Relaxed crystal structures

RhIrCuGe (F-43m), relaxed in r2SCAN:
{"group": "F-43m", "cell": {"a": 5.953}, "sites": [["Ge", "4a", 0, 0, 0], ["Cu", "4b", 0.5, 0.5, 0.5], ["Rh", "4c", 0.25, 0.25, 0.25], ["Ir", "4d", 0.75, 0.75, 0.75]]}

Co2CuGe (I4/mmm), relaxed in r2SCAN:
{"group": "I4/mmm", "cell": {"a": 3.921, "c": 5.912}, "sites": [["Co", "4d", 0, 0.5, 0.25], ["Cu", "2a", 0, 0, 0], ["Ge", "2b", 0, 0, 0.5]]}
